Relaxed surfaces of Nb2Pt3 (Immm)

Miller indices refer to the conventional cell with roughly a = 2.8 Å, b = 4.0 Å, c = 14.3 Å. A slab's termination, or an adsorbate's site, needn't be the most stable one. Unless it was free, the lattice is the bulk crystal's, which may come from another functional.

A (015) slab (8 Nb and 12 Pt atoms), relaxed in r2SCAN:
20
Lattice="2.7974 0 0 1.3987 12.3247 0 0 0 21.9191" pbc="T T F"
Pt 2.798 11.739 6.987
Pt 2.797 1.95 7.128
Nb 1.398 4.38 7.544
Pt 2.797 7.028 7.746
Nb 1.399 9.463 7.839
Nb 2.797 0.086 9.219
Pt 1.399 2.451 9.571
Pt 2.798 5 9.762
Nb 1.398 7.45 10.06
Pt 2.798 10.137 10.226
Pt 1.398 0.461 11.693
Nb 2.798 3.148 11.859
Pt 1.399 5.598 12.157
Pt 2.797 8.146 12.348
Nb 1.399 10.512 12.7
Nb 2.797 1.135 14.08
Pt 1.4 3.57 14.173
Nb 2.798 6.217 14.375
Pt 1.4 8.648 14.791
Pt 2.797 11.184 14.932

A (015) slab with O added as an adsorbate (24 Nb, 1 O and 36 Pt atoms), relaxed in r2SCAN with the first 30 atoms held:
61
Lattice="8.3922 0 0 1.3987 12.3247 0 0 0 21.9191" pbc="T T F"
Pt 2.798 11.739 5.737
Pt 5.595 11.739 5.737
Pt 8.393 11.739 5.737
Pt 2.797 1.95 5.878
Pt 5.594 1.95 5.878
Pt 8.391 1.95 5.878
Nb 1.398 4.38 6.294
Nb 4.196 4.38 6.294
Nb 6.993 4.38 6.294
Pt 2.797 7.028 6.496
Pt 5.594 7.028 6.496
Pt 8.391 7.028 6.496
Nb 1.399 9.463 6.589
Nb 4.197 9.463 6.589
Nb 6.994 9.463 6.589
Nb 2.797 0.086 7.969
Nb 5.595 0.086 7.969
Nb 8.392 0.086 7.969
Pt 1.399 2.451 8.321
Pt 4.197 2.451 8.321
Pt 6.994 2.451 8.321
Pt 2.798 5 8.512
Pt 5.595 5 8.512
Pt 8.392 5 8.512
Nb 1.398 7.45 8.81
Nb 4.195 7.45 8.81
Nb 6.993 7.45 8.81
Pt 2.798 10.137 8.976
Pt 5.595 10.137 8.976
Pt 8.393 10.137 8.976
Pt 6.995 0.448 10.44
Pt 1.397 0.45 10.436
Pt 4.198 0.474 10.447
Nb 2.805 3.166 10.593
Nb 5.589 3.167 10.594
Nb 8.394 3.165 10.602
Pt 1.401 5.586 10.922
Pt 6.992 5.585 10.92
Pt 4.197 5.603 10.958
Pt 2.795 8.134 11.086
Pt 5.597 8.13 11.086
Pt 8.393 8.131 11.098
Nb 1.396 10.507 11.444
Nb 4.199 10.499 11.437
Nb 6.995 10.494 11.439
Nb 2.772 1.09 12.794
Nb 5.61 1.083 12.798
Nb 8.389 1.118 12.826
Pt 4.197 3.396 12.94
Pt 1.391 3.523 12.904
Pt 7.001 3.523 12.905
Nb 8.391 6.223 13.157
Nb 2.742 6.275 13.181
Nb 5.651 6.272 13.18
Pt 1.393 8.675 13.541
Pt 7.003 8.679 13.542
Pt 4.197 8.773 13.484
Pt 2.79 11.208 13.687
Pt 5.604 11.209 13.679
Pt 8.392 11.176 13.687
O 4.197 5.665 14.328
